Relaxed structures: amorphous SiO2/HfO2 with an oxide layer of 75% Ag and 25% Ac

Each slab has the added oxide between SiO2 below and HfO2 above. Learned potentials melted, quenched and relaxed it. DFT then relaxed only its middle, for up to 12 steps.

A slab (Ac2Ag6Hf24O102Si24), relaxed in r2SCAN:
158
Lattice="10.5 0 0 0 10.5 0 0 0 29" pbc="T T F"
O 0.493 5.216 5.272
O 2.573 7.153 5.46
O 10.473 7.84 5.715
O 10.097 2.412 5.876
Si 1.056 6.641 5.898
O 5.292 7.533 5.98
O 3.752 9.564 6.012
O 7.954 8.522 6.125
Si 0.107 3.94 6.264
O 7.368 5.939 6.34
Si 3.743 7.962 6.312
O 5.491 1.182 6.479
Si 6.806 7.455 6.595
O 10.063 10.273 6.602
Si 9.496 8.738 6.667
O 2.925 1.389 6.751
Si 4.159 0.345 6.904
O 8.011 1.134 7.012
Si 9.605 1.288 6.984
O 1.523 3.655 6.968
O 6.892 3.44 7.132
O 9.396 4.462 7.202
Si 6.64 1.864 7.41
Si 7.82 4.749 7.365
O 1.114 6.364 7.49
Si 2.595 2.684 7.642
O 3.295 7.754 7.877
O 3.906 3.559 7.961
O 6.683 7.696 8.207
O 9.544 8.254 8.229
O 5.128 5.672 8.429
O 4.412 10.347 8.441
O 10.08 1.79 8.478
Si 2.109 6.927 8.622
O 7.615 5.301 8.884
O 6.284 1.548 8.975
O 2.072 2.208 9.078
Si 4.027 4.717 9.082
Si 6.416 6.373 9.092
O 2.724 5.62 9.352
Si 0.537 2.432 9.63
Si 10.283 8.411 9.643
Si 5.163 0.618 9.676
O 1.203 7.646 9.723
O 0.031 3.924 9.927
O 0.201 9.941 9.912
O 4.534 4.183 10.496
O 5.713 9.893 10.568
O 4.417 1.615 10.71
Ag 8.467 3.583 10.713
O 6.378 6.57 10.69
O 9.273 7.934 10.828
O 0.443 1.658 11.092
Si 0.185 0.1 11.393
Si 5.112 2.974 11.439
O 6.692 2.937 11.568
Ag 0.421 4.591 11.872
O 9.17 10.297 11.976
Si 5.574 9.475 12.112
Si 6.237 7.118 12.181
O 7.135 8.644 12.233
Si 8.811 8.726 12.185
O 4.872 7.993 12.275
O 1.192 9.928 12.45
Ag 3.072 1.039 12.905
O 4.49 3.117 12.926
O 5.156 0.022 13.171
O 6.821 6.346 13.411
O 9.371 7.992 13.48
Ag 2.637 3.818 13.592
O 0.623 4.619 13.952
Ag 6.332 3.676 14.108
O 1.422 7.191 14.204
Hf 0.887 9.066 14.308
O 1.491 1.543 14.593
Ag 6.246 0.894 14.723
Ac 9.693 2.505 14.801
O 9.782 10.424 14.795
Si 0.878 5.88 14.988
Hf 8.145 6.785 15.006
O 8.079 4.56 15.124
O 2.526 9.722 15.37
O 9.925 6.193 15.665
Si 2.253 0.799 15.794
O 7.739 1.738 15.83
O 8.087 8.64 15.8
O 1.976 5.351 16.038
Si 9.318 9.609 16.142
O 0.239 8.775 16.305
O 3.417 1.698 16.435
O 7.185 6.405 16.774
O 1.31 0.503 17.173
Hf 8.089 4.648 17.155
O 9.484 3.152 17.279
O 9.122 0.011 17.482
O 6.217 0.247 17.672
O 6.665 3.426 17.732
O 3.347 7.39 17.734
Hf 1.998 8.849 17.698
Hf 7.666 1.544 17.823
O 1.571 3.518 18.035
Hf 2.293 5.529 17.994
O 0.888 7.064 17.975
Hf 2.562 1.754 18.312
O 3.407 10.15 18.53
O 4.11 4.888 18.556
Ac 5.623 7.121 18.628
O 9.191 5.241 18.841
Hf 10.403 3.417 19.202
Hf 5.196 0.176 19.339
O 9.117 1.747 19.393
Hf 5.433 3.628 19.374
Hf 10.103 6.956 19.426
Hf 10.022 10.398 19.437
O 4.078 2.058 19.464
O 9.071 8.643 19.451
O 1.139 9.074 19.575
O 1.103 1.672 19.776
O 6.532 1.801 19.785
O 6.52 5.241 19.841
O 1.13 5.308 19.809
O 6.195 9.008 19.852
O 10.476 3.579 21.45
O 5.224 0.081 21.458
O 10.474 0.078 21.454
O 5.224 3.585 21.46
O 5.223 7.081 21.46
O 10.473 7.078 21.451
O 7.754 0.077 21.644
O 7.754 3.577 21.645
O 2.504 0.077 21.657
O 2.505 3.576 21.654
O 2.504 7.079 21.655
O 7.751 7.075 21.652
Hf 1.391 1.827 21.939
Hf 6.639 1.827 21.935
Hf 1.392 5.327 21.936
Hf 6.637 5.325 21.943
Hf 1.39 8.826 21.939
Hf 6.639 8.827 21.938
Hf 3.978 0.077 23.045
Hf 9.225 0.075 23.036
Hf 3.977 3.577 23.046
Hf 9.227 3.575 23.035
Hf 3.977 7.077 23.047
Hf 9.228 7.074 23.037
O 0.022 1.83 23.41
O 5.274 1.83 23.412
O 0.023 5.325 23.407
O 5.274 5.328 23.422
O 0.023 8.823 23.41
O 5.276 8.83 23.416
O 2.831 1.827 23.471
O 8.081 1.825 23.459
O 2.831 5.328 23.466
O 8.082 5.323 23.465
O 2.833 8.828 23.47
O 8.082 8.828 23.459

A slab (Ac2Ag6Hf24O102Si24), relaxed in r2SCAN:
158
Lattice="10.5 0 0 0 10.5 0 0 0 29" pbc="T T F"
O 1.396 0.926 5.335
O 4.021 1.155 5.376
O 2.792 8.955 5.381
O 6.609 2.054 5.53
O 0.823 3.657 5.64
Si 2.76 0.124 5.795
O 9.337 1.757 5.782
O 4.261 6.503 5.832
O 4.731 3.863 5.905
Si 0.438 2.083 6.025
Si 5.057 2.26 6.063
O 1.676 6.366 6.229
Si 2.963 7.455 6.212
O 9.622 5.495 6.441
Si 7.914 2.068 6.535
Si 0.707 5.04 6.579
Si 5.08 5.308 6.63
O 6.716 5.609 6.643
O 8.079 3.522 7.239
Si 8.201 5.135 7.212
O 2.84 0.066 7.414
Ag 9.085 10.012 7.503
O 0.707 1.94 7.607
O 7.493 1.018 7.726
O 5.08 1.998 7.676
O 3.342 8.028 7.689
O 0.212 8.773 7.707
O 5.368 9.921 7.989
O 1.086 4.467 8.091
O 4.499 5.243 8.159
Si 3.788 9.513 8.182
Si 6.01 0.874 8.405
O 8.447 5.785 8.668
Si 0.792 3.009 8.81
O 6.304 7.149 9.175
Si 0.118 8.487 9.261
O 9.804 2.964 9.502
Si 5.093 6.072 9.501
Si 7.895 6.951 9.649
O 9.024 8.095 9.625
O 1.342 7.446 9.689
O 3.435 9.345 9.739
O 5.994 1.129 9.954
O 1.837 2.615 9.98
O 3.867 6.787 10.297
Si 2.741 7.973 10.349
O 0.422 9.742 10.268
O 5.805 4.948 10.49
Ag 4.263 3.088 10.603
Si 9.201 2.731 11.006
O 8.256 1.417 11.166
O 7.781 6.481 11.19
O 8.216 3.959 11.358
Si 6.659 1.1 11.49
Si 1.605 2.283 11.635
Si 7.085 5.067 11.581
O 2.342 8.59 11.818
Si 1.1 9.753 11.758
O 1.85 0.69 11.871
O 0.027 2.629 11.936
O 6.43 10.154 12.143
O 5.877 2.255 12.272
O 2.716 3.114 12.396
Ag 8.436 9.531 12.724
O 0.043 9.408 12.878
O 6.553 5.1 13.081
Ac 4.577 9.476 13.864
O 4.198 5.635 13.953
Ac 4.546 3.16 14.104
O 6.089 7.515 14.25
Si 5.751 5.951 14.284
O 3.362 1.047 14.693
Ag 1.169 8.96 14.65
O 0.758 1.476 15.048
Ag 8.025 7.947 14.987
O 8.503 1.199 15.192
O 6.164 10.42 15.305
O 6.12 5.082 15.6
Si 2.253 1.566 15.737
Ag 3.228 6.539 15.743
O 2.99 8.767 15.722
Si 9.887 1.694 15.895
O 9.841 8.454 15.855
Si 7.062 1.041 15.991
O 6.328 2.482 16.143
O 2.67 3.121 16.132
O 9.779 3.236 16.31
O 2.19 0.765 17.145
O 10.011 0.786 17.263
Hf 6.231 4.206 17.448
O 7.49 0.359 17.493
O 4.315 5.348 17.567
O 8.009 5.405 17.639
Hf 9.578 9.186 17.569
Hf 2.93 9.256 17.634
O 4.699 8.022 17.681
O 4.563 0.054 17.803
O 7.746 8.205 17.772
O 0.964 4.996 17.887
Hf 2.84 3.986 18.008
Hf 9.522 4.052 18.088
O 0.973 9.397 18.17
Hf 6.138 9.28 18.25
O 4.753 3.017 18.376
O 7.65 3.047 18.458
O 2.604 7.598 18.945
O 9.826 7.589 18.945
Hf 0.931 0.882 18.997
O 2.392 2.409 19.157
O 9.989 2.436 19.23
Hf 4.49 6.621 19.204
Hf 7.914 6.691 19.208
Hf 4.236 1.336 19.279
Hf 8.165 1.336 19.269
Hf 0.965 6.49 19.282
O 6.175 5.305 19.508
O 6.241 0.292 19.735
O 2.8 5.215 19.742
O 6.172 7.877 19.72
O 2.735 10.439 19.709
O 9.582 10.407 19.678
O 9.621 5.272 19.774
O 0.943 1.173 21.354
O 4.453 1.173 21.356
O 7.943 1.173 21.357
O 0.948 6.424 21.354
O 4.451 6.422 21.355
O 7.945 6.423 21.355
O 0.948 3.893 21.543
O 4.45 3.892 21.545
O 7.952 3.893 21.547
O 0.944 9.144 21.558
O 4.447 9.143 21.555
O 7.942 9.142 21.556
Hf 2.699 5.007 21.832
Hf 6.2 5.01 21.832
Hf 9.699 5.007 21.834
Hf 2.695 10.255 21.839
Hf 6.195 10.26 21.844
Hf 9.692 10.256 21.841
Hf 0.946 2.42 22.938
Hf 4.447 2.421 22.939
Hf 7.947 2.422 22.941
Hf 0.944 7.667 22.944
Hf 4.446 7.668 22.944
Hf 7.942 7.667 22.945
O 2.696 1.121 23.311
O 6.196 1.125 23.32
O 9.693 1.122 23.313
O 2.695 6.368 23.31
O 6.197 6.37 23.314
O 9.696 6.37 23.312
O 2.696 3.563 23.357
O 6.198 3.567 23.358
O 9.7 3.565 23.363
O 2.695 8.81 23.366
O 6.193 8.814 23.373
O 9.691 8.811 23.368

A slab (Ac2Ag6Hf24O102Si24), relaxed in r2SCAN:
158
Lattice="10.5 0 0 0 10.5 0 0 0 29" pbc="T T F"
O 1.267 0.123 5.309
O 0.49 7.967 5.413
O 6.557 0.323 5.503
O 2.345 2.781 5.481
O 9.202 10.196 5.549
O 3.813 0.568 5.62
O 9.549 5.747 5.801
Si 2.338 1.19 5.938
O 5.148 8.707 5.91
Si 0.176 9.542 5.881
O 1.743 5.409 5.966
O 7.135 4.186 6.127
O 4.388 4.452 6.194
Si 0.481 6.482 6.199
O 7.004 6.656 6.222
Si 5.132 10.328 6.166
Si 2.765 4.144 6.336
Si 7.849 10.387 6.434
Si 8.097 5.47 6.502
Si 6.256 7.944 6.841
Si 5.749 4.013 7.017
O 7.51 8.94 7.105
O 1.971 1.234 7.522
O 0.181 9.492 7.495
O 5.652 2.505 7.571
O 7.8 0.941 7.695
O 5.297 0.058 7.792
O 0.517 6.892 7.773
O 2.685 3.723 7.906
O 8.501 5.274 8.078
O 5.387 7.601 8.171
Si 6.307 1.23 8.343
O 5.978 4.854 8.408
Si 0.326 8.301 8.563
Si 2.272 2.344 8.651
Si 7.357 5.128 9.228
O 9.481 8.297 9.488
O 1.599 8.611 9.489
O 0.999 2.814 9.643
O 3.358 1.741 9.716
Ag 9.005 1.962 9.698
Si 5.516 7.233 9.721
O 6.576 1.431 9.871
O 6.954 6.487 10.004
O 4.231 6.378 10.162
O 7.87 4.053 10.328
O 5.639 8.491 10.742
O 2.167 4.981 10.806
Si 1.375 3.592 11.089
Si 9.474 8.047 11.099
Si 1.692 8.913 11.09
Si 3.159 1.267 11.289
Si 3.126 6.178 11.328
O 9.877 6.505 11.293
O 2.365 10.35 11.281
Ag 7.498 0.557 11.657
O 2.438 7.604 11.68
O 0.172 8.985 11.693
O 8.08 8.472 11.824
O 2.24 2.484 11.907
O 0.047 4.02 11.884
Si 7.531 3.933 11.953
O 5.986 4.413 12.093
Si 6.472 8.35 12.128
O 4.491 1.072 12.175
Si 9.947 5.426 12.518
O 7.915 2.526 12.579
O 3.821 5.698 12.703
O 8.375 5.066 12.779
O 6.1 6.997 12.959
Si 5.368 5.503 13.111
O 6.08 9.588 13.066
Si 4.877 0.182 13.536
O 0.212 6.001 13.778
O 3.574 9.808 13.903
Ag 8.465 2.993 14.612
O 5.644 0.979 14.671
O 5.539 5.15 14.661
Ag 10.175 7.987 14.874
Ag 5.543 3.016 14.994
O 0.441 9.99 15.291
Hf 2.35 9.681 15.519
Ag 10.342 4.907 15.588
Ac 5.912 7.279 15.856
O 8.191 7.629 16.011
O 3.059 0.835 16.156
O 3.506 8.094 16.216
O 9.29 3.212 16.568
Ac 8.757 0.557 16.837
O 9.852 9.152 17.724
O 7.042 9.29 17.712
O 4.377 5.888 17.783
O 7.019 5.901 17.779
O 9.605 5.938 17.844
O 7.179 2.531 17.888
O 4.362 2.662 17.919
O 1.84 5.914 17.925
O 2.099 9.513 17.887
O 1.806 2.676 17.963
Hf 8.519 7.681 18.038
Hf 3.068 1.028 18.074
Hf 8.331 4.247 18.07
Hf 3.064 7.567 18.101
Hf 3.205 4.277 18.392
O 10.008 0.866 18.945
O 4.723 0.484 19.085
O 4.724 7.922 19.186
Hf 0.551 9.456 19.326
Hf 5.879 2.413 19.358
O 9.834 4.041 19.43
Hf 0.445 5.961 19.421
Hf 5.782 5.983 19.407
Hf 6.072 9.525 19.436
Hf 0.551 2.441 19.505
O 9.917 7.704 19.689
O 4.63 4.294 19.789
O 7.147 4.269 19.841
O 1.907 7.729 19.838
O 7.199 7.665 19.846
O 7.107 0.743 19.946
O 1.91 0.759 19.884
O 1.88 4.284 19.954
O 0.751 2.48 21.545
O 0.743 5.984 21.549
O 5.995 5.98 21.535
O 5.997 9.476 21.544
O 5.997 2.486 21.55
O 0.744 9.475 21.55
O 3.275 2.478 21.744
O 8.524 2.483 21.738
O 3.268 5.98 21.737
O 8.522 5.983 21.747
O 3.272 9.478 21.738
O 8.523 9.484 21.751
Hf 2.16 0.729 22.03
Hf 7.411 0.733 22.034
Hf 2.159 4.229 22.028
Hf 7.408 4.233 22.029
Hf 2.154 7.73 22.032
Hf 7.41 7.732 22.029
Hf 4.743 2.48 23.133
Hf 9.995 2.482 23.127
Hf 4.745 5.979 23.12
Hf 9.993 5.981 23.136
Hf 4.743 9.477 23.126
Hf 9.995 9.481 23.137
O 0.788 0.731 23.5
O 6.037 0.729 23.501
O 0.788 4.233 23.5
O 6.037 4.236 23.501
O 0.787 7.732 23.51
O 6.036 7.726 23.496
O 3.597 0.728 23.557
O 8.848 0.738 23.562
O 3.597 4.231 23.554
O 8.846 4.23 23.557
O 3.596 7.729 23.553
O 8.845 7.732 23.562

A slab (Ac2Ag6Hf24O102Si24), relaxed in r2SCAN:
158
Lattice="10.5 0 0 0 10.5 0 0 0 29" pbc="T T F"
O 7.506 3.908 5.232
O 5.923 6.235 5.422
O 10.264 2.8 5.51
Si 8.931 3.667 6.018
Si 6.281 4.722 5.993
O 1.143 0.468 6.14
O 2.437 2.69 6.146
O 4.933 3.802 6.065
O 3.517 6.931 6.051
O 5.306 8.948 6.064
O 9.44 5.187 6.328
Si 5.055 7.336 6.287
O 4.754 1.205 6.357
Si 0.943 2.064 6.425
O 1.452 8.335 6.546
Si 3.985 2.627 6.694
O 1.377 5.684 6.871
Si 4.836 10.209 7.022
Si 2.263 7.018 7.054
Si 1.723 9.815 7.125
O 8.547 2.899 7.401
O 3.308 9.922 7.45
O 6.855 5.044 7.483
Si 10.419 5.594 7.549
O 5.298 7.05 7.875
O 0.447 2.175 7.995
O 3.798 2.827 8.299
O 10.167 6.987 8.326
O 5.816 10.239 8.328
Si 6.586 6.3 8.467
O 7.691 7.498 8.532
O 1.031 9.946 8.546
Si 9.658 3 8.58
O 2.628 7.058 8.634
O 10.247 4.505 8.732
Si 9.008 7.424 9.456
Si 5.046 10.26 9.797
Si 4.06 2.753 9.914
O 6.502 5.594 9.881
O 3.543 9.584 9.905
Si 1.897 9.653 9.962
O 9.362 2.609 10.118
O 4.697 1.273 10.229
Si 2.53 6.934 10.221
O 8.907 8.857 10.205
O 1.731 5.564 10.474
O 2.546 2.971 10.568
O 1.57 8.198 10.617
O 4.997 3.771 10.674
O 8.732 6.37 10.694
O 6.14 9.501 10.684
O 3.943 6.857 11.045
O 1.491 0.26 11.107
Si 7.396 5.526 11.208
Si 7.671 9.272 11.242
Si 2.069 4.279 11.379
O 8.21 0.258 11.609
Si 9.555 3.293 11.585
O 8.239 4.24 11.806
O 0.535 3.937 11.958
Ag 5.852 2.729 12.303
O 6.151 5.738 12.312
Si 4.436 5.992 12.359
O 3.196 4.811 12.475
O 7.467 8.321 12.494
Si 1.319 0.225 12.691
O 9.517 2.134 12.729
Si 8.399 0.966 13.017
O 0.554 9.443 13.211
O 1.921 1.322 13.598
O 7.05 1.585 13.616
O 4.375 6.798 13.761
O 9.02 0.049 14.216
Ag 0.733 3.794 14.394
O 9.363 7.799 14.545
Ac 6.778 7.569 14.611
Si 10.04 9.245 14.558
Ag 5.572 4.267 14.911
Ag 2.593 5.821 15.179
Ag 9.316 5.716 15.405
Ag 1.971 1.78 15.717
O 3.642 3.953 15.77
O 7.537 4.382 15.784
O 7.089 9.428 15.93
O 0.367 9.612 15.858
Ac 7.267 1.382 16.013
O 5.727 2.843 17.507
O 8.829 0.267 17.641
O 1.901 2.801 17.573
O 9.123 2.895 17.578
O 2.196 8.131 17.639
O 5.489 8.104 17.644
O 2.239 0.136 17.689
O 5.558 0.185 17.724
O 2.018 5.337 17.664
O 5.579 5.372 17.669
O 9.202 5.43 17.731
O 9.102 8.218 17.713
Hf 3.881 4.066 17.767
Hf 7.364 4.199 17.902
Hf 0.431 9.289 17.874
Hf 7.319 9.264 18
Hf 0.318 4.057 18.121
Hf 3.854 9.305 18.152
Hf 2.075 1.463 19.205
Hf 5.599 1.529 19.236
Hf 9.071 1.49 19.221
O 3.825 2.6 19.237
Hf 2.117 6.7 19.185
Hf 5.552 6.703 19.209
Hf 9.12 6.801 19.232
O 7.358 2.629 19.363
O 0.401 7.842 19.394
O 7.302 7.816 19.442
O 0.325 0.079 19.535
O 0.328 2.624 19.537
O 3.825 5.328 19.584
O 7.36 5.336 19.618
O 3.834 7.878 19.572
O 3.843 0.097 19.718
O 7.31 0.078 19.691
O 0.364 5.332 19.699
O 2.089 1.224 21.343
O 5.59 1.228 21.343
O 9.091 1.223 21.345
O 2.088 6.471 21.328
O 5.586 6.475 21.327
O 9.092 6.472 21.331
O 2.089 3.942 21.528
O 5.591 3.947 21.53
O 9.093 3.942 21.526
O 2.089 9.197 21.535
O 5.591 9.2 21.538
O 9.089 9.196 21.535
Hf 0.342 5.059 21.809
Hf 3.839 5.058 21.809
Hf 7.343 5.058 21.807
Hf 0.339 10.311 21.826
Hf 3.839 10.311 21.826
Hf 7.341 10.312 21.828
Hf 2.09 2.474 22.926
Hf 5.591 2.476 22.925
Hf 9.092 2.476 22.925
Hf 2.088 7.717 22.917
Hf 5.589 7.718 22.917
Hf 9.089 7.72 22.918
O 0.343 1.177 23.302
O 3.841 1.176 23.301
O 7.341 1.179 23.302
O 0.34 3.621 23.344
O 3.839 3.619 23.342
O 7.343 3.621 23.34
O 0.343 6.422 23.286
O 3.838 6.421 23.285
O 7.338 6.424 23.28
O 0.338 8.864 23.348
O 3.838 8.862 23.346
O 7.34 8.864 23.35

A slab (Ac2Ag6Hf24O102Si24), relaxed in r2SCAN:
158
Lattice="10.5 0 0 0 10.5 0 0 0 29" pbc="T T F"
O 0.204 5.249 5.222
O 2.096 7.242 5.356
O 9.776 2.42 5.477
O 7.091 1.838 5.623
O 10 7.893 5.578
O 7.37 8.236 5.561
O 4.869 7.239 5.691
O 8.949 10.359 5.686
Si 0.604 6.722 5.843
Si 8.625 1.405 6.109
Si 10.411 3.842 6.059
O 4.255 3.054 6.227
Si 3.409 7.758 6.2
Si 8.78 8.806 6.159
O 3.461 9.398 6.225
Si 6.324 7.329 6.413
Si 5.748 2.313 6.51
O 1.421 3.504 6.642
O 7.015 5.874 6.602
O 5.224 0.851 7.031
O 9.135 4.276 6.972
Si 2.862 2.906 7.149
O 2.651 1.291 7.218
Si 3.783 0.12 7.256
O 6.499 3.457 7.382
Si 7.624 4.631 7.426
O 0.657 6.54 7.46
O 3.221 7.095 7.678
O 8.755 1.414 7.752
O 8.639 8.682 7.808
O 6.136 8.044 7.877
Si 1.826 6.92 8.502
O 3.176 3.6 8.607
O 3.758 9.966 8.717
Si 7.291 8.768 8.767
O 7.843 4.937 8.99
O 7.026 10.352 9.015
Si 7.947 1.205 9.169
O 1.616 8.335 9.248
O 2.352 5.761 9.524
O 7.036 2.476 9.666
O 5.238 4.716 9.707
Si 3.579 4.622 9.762
Si 2.835 9.274 9.917
Si 6.805 4.094 10.007
O 7.504 7.884 10.079
O 9.094 0.943 10.284
Ag 0.325 5.48 10.468
O 2.01 10.406 10.738
O 3.712 8.389 10.917
O 3.277 4.336 11.301
O 7.139 4.375 11.544
Ag 5.084 6.689 11.467
Si 8.306 7.799 11.493
O 1.725 2.329 11.587
O 9.496 6.765 11.597
Si 9.117 0.364 11.798
O 8.813 9.292 11.828
Si 1.644 0.781 12.052
Ag 9.205 4.195 12.301
Si 2.236 3.649 12.399
O 0.064 0.565 12.482
O 7.108 7.379 12.54
O 8.025 1.181 12.666
O 0.917 4.556 12.686
Ag 5.418 3.848 12.864
Ag 2.972 8.152 12.919
O 2.499 0.479 13.364
O 5.469 1.486 13.463
Ag 0.274 6.67 13.527
O 3.241 3.281 13.586
O 6.678 9.677 13.667
Si 6.868 0.778 13.768
Si 6.703 8.102 13.949
O 5.276 7.583 14.416
Hf 3.773 1.506 14.693
O 7.811 7.732 15.035
O 2.609 7.791 14.967
O 7.504 1.163 15.213
O 4.172 10.262 15.64
O 10.233 7.552 15.673
O 2.165 2.236 15.878
O 4.923 2.582 15.946
Ac 10.221 1.282 16.007
O 1.999 4.946 16.023
Hf 4.337 8.383 16.019
Hf 1.514 6.821 16.314
Si 8.73 7.745 16.343
O 7.776 3.737 16.488
Hf 6.586 2.16 16.767
Si 2.017 3.542 16.813
O 8.46 6.464 17.343
O 8.595 9.059 17.28
O 0.508 3.296 17.449
O 3.068 7.57 17.434
O 5.734 7.734 17.394
O 0.904 0.094 17.565
O 8.614 1.501 17.71
O 6.019 0.375 17.889
O 2.844 3.733 18.24
Hf 7.823 4.73 18.152
O 0.864 6.828 18.247
O 6.053 3.599 18.463
Hf 7.921 0.031 18.741
O 9.424 4.543 19.288
Hf 2.598 7.178 19.338
Hf 5.712 7.394 19.303
Hf 0.734 3.789 19.431
Hf 0.832 0.054 19.459
Hf 4.458 3.78 19.537
O 4.258 5.897 19.513
Ac 9.425 7.362 19.585
O 4.234 8.799 19.638
Hf 5.107 0.236 19.694
O 9.548 9.829 19.658
O 4.064 1.849 19.821
O 7.083 5.89 19.787
O 1.269 1.948 20.044
O 6.973 8.906 19.977
O 6.928 1.298 20.062
O 1.729 5.389 20.131
O 1.617 8.82 20.072
O 0.34 0.153 21.706
O 5.588 0.152 21.707
O 0.339 3.652 21.703
O 5.588 3.653 21.708
O 0.338 7.158 21.705
O 5.589 7.151 21.705
O 8.117 0.15 21.905
O 2.868 0.157 21.9
O 8.115 3.649 21.902
O 2.867 3.656 21.902
O 2.866 7.158 21.897
O 8.116 7.154 21.903
Hf 1.753 1.906 22.188
Hf 7.001 1.899 22.192
Hf 1.753 5.407 22.185
Hf 7.002 5.401 22.19
Hf 1.75 8.907 22.186
Hf 7.002 8.902 22.191
Hf 4.336 0.153 23.292
Hf 9.59 0.151 23.294
Hf 4.339 3.654 23.293
Hf 9.589 3.651 23.289
Hf 4.336 7.155 23.288
Hf 9.589 7.154 23.291
O 0.384 1.905 23.662
O 3.191 1.906 23.717
O 5.633 1.902 23.665
O 8.443 1.902 23.719
O 0.385 5.406 23.659
O 3.193 5.407 23.712
O 5.635 5.406 23.665
O 8.444 5.401 23.714
O 0.38 8.907 23.661
O 3.186 8.906 23.716
O 5.627 8.902 23.659
O 8.438 8.903 23.724

A slab (Ac2Ag6Hf24O102Si24), relaxed in r2SCAN:
158
Lattice="10.5 0 0 0 10.5 0 0 0 29" pbc="T T F"
O 7.592 0.254 5.419
O 5.003 0.852 5.41
O 8.409 8.034 5.425
O 10.147 10.115 5.645
O 2.281 0.068 5.696
O 7.334 5.437 5.797
O 4.732 4.597 5.859
Si 8.635 9.6 5.947
O 6.743 2.852 5.965
Si 6.46 1.243 6.08
O 2.041 4.934 6.133
Si 3.574 0.929 6.208
O 3.147 2.494 6.163
O 9.927 5.965 6.23
Si 8.407 6.592 6.255
Si 6.264 4.363 6.415
Si 3.355 4.049 6.548
Si 0.918 10.482 6.594
Si 0.693 5.272 7.001
O 0.814 1.424 7.316
O 8.428 9.501 7.556
O 3.861 0.274 7.684
O 6.341 0.931 7.672
O 0.218 3.897 7.665
O 7.872 6.981 7.747
O 0.94 9.397 7.798
O 5.873 8.886 7.863
O 6.105 4.55 8.046
O 3.555 4.084 8.173
O 1.153 6.205 8.228
Si 7.405 8.448 8.252
Si 5.293 10.36 8.324
Si 0.314 2.493 8.406
O 9.287 2.164 8.8
Ag 4.17 7.511 9.032
Si 4.897 4.13 9.087
Si 0.976 9.161 9.418
O 1.256 2.408 9.741
Si 0.455 6.423 9.687
O 10.399 7.96 9.671
O 5.159 2.722 9.781
O 7.608 8.582 9.799
O 5.197 0.061 9.9
O 9.809 5.353 9.999
O 4.631 5.341 10.14
O 2.385 8.547 10.094
O 0.581 10.467 10.245
Si 8.577 2.338 10.284
O 7.335 1.349 10.392
Si 5.727 1.447 10.656
O 7.981 3.822 10.679
O 1.492 6.293 10.902
Si 0.736 1.419 10.959
O 5.739 7.385 11.107
Si 7.244 7.915 11.201
O 9.771 1.99 11.33
Si 8.798 5.101 11.255
O 8.097 6.563 11.471
Si 4.882 6.066 11.613
Si 2.224 7.611 11.563
O 3.581 6.915 12.083
O 5.309 1.508 12.153
O 7.496 9.108 12.212
O 1.688 1.339 12.253
O 9.398 4.803 12.698
O 5.48 5.075 12.689
O 1.485 8.424 12.682
Ag 9.984 7.521 12.79
O 8.925 0.57 13.51
Si 7.975 9.8 13.595
Si 2.156 1.227 13.802
O 3.32 0.162 14.305
Si 9.675 4.788 14.335
Ac 5.386 2.096 14.434
Ag 5.719 6.178 14.438
O 8.691 8.57 14.411
O 2.801 2.546 14.491
O 6.676 10.101 14.542
O 10.311 3.316 14.608
O 0.209 5.984 14.669
Ag 4.306 8.789 14.739
O 0.991 0.749 14.901
Hf 9.496 1.554 15.202
O 7.636 2.32 15.317
O 8.343 4.955 15.252
Ag 1.838 4.343 15.681
O 5.726 7.607 15.921
Ac 0.403 8.083 15.895
Hf 7.31 8.747 16.045
Hf 2.61 0.802 16.408
O 9.156 10.369 16.42
O 5.664 3.773 16.518
O 4.48 1.333 16.685
Hf 7.677 3.776 16.756
Ag 4.127 5.412 16.821
O 8.649 7.429 16.767
O 9.371 2.484 17.233
O 2.026 6.116 17.194
O 1.971 9.674 17.359
O 1.888 2.274 17.485
O 6.928 9.831 17.665
Hf 8.493 0.797 18.141
O 7.056 2.342 18.253
Hf 5.13 2.473 18.294
O 7.367 5.353 18.274
O 0 8.024 18.518
Hf 8.876 6.761 18.583
O 10.152 5.287 18.836
O 10.277 0.578 19.093
O 4.852 4.348 19.131
Hf 1.505 5.861 19.084
O 5.056 7.779 19.069
O 4.883 0.735 19.279
Hf 1.089 2.192 19.282
Hf 1.253 9.386 19.271
Hf 5.84 6.045 19.427
Hf 5.939 9.62 19.418
O 2.048 4.022 19.746
O 2.229 0.671 19.816
O 7.566 7.542 19.845
O 2.244 7.651 19.831
O 7.626 0.278 19.888
O 1.063 2.351 21.448
O 1.058 9.346 21.448
O 6.311 2.355 21.459
O 1.06 5.855 21.452
O 6.307 5.857 21.465
O 6.306 9.35 21.461
O 3.592 2.351 21.649
O 3.59 5.851 21.646
O 8.839 2.353 21.653
O 8.836 5.852 21.653
O 3.587 9.348 21.654
O 8.835 9.348 21.657
Hf 2.478 0.599 21.931
Hf 7.726 0.6 21.943
Hf 2.476 4.1 21.931
Hf 7.724 4.101 21.946
Hf 2.473 7.599 21.934
Hf 7.72 7.601 21.947
Hf 5.061 2.349 23.043
Hf 10.316 2.349 23.036
Hf 5.056 5.85 23.046
Hf 10.311 5.849 23.039
Hf 5.06 9.348 23.046
Hf 10.315 9.346 23.038
O 1.109 0.597 23.402
O 6.356 0.602 23.414
O 1.109 4.096 23.405
O 6.356 4.097 23.42
O 1.109 7.602 23.412
O 6.356 7.604 23.426
O 3.914 0.601 23.465
O 9.169 0.6 23.465
O 3.913 4.103 23.463
O 9.168 4.103 23.467
O 3.913 7.596 23.465
O 9.167 7.597 23.47
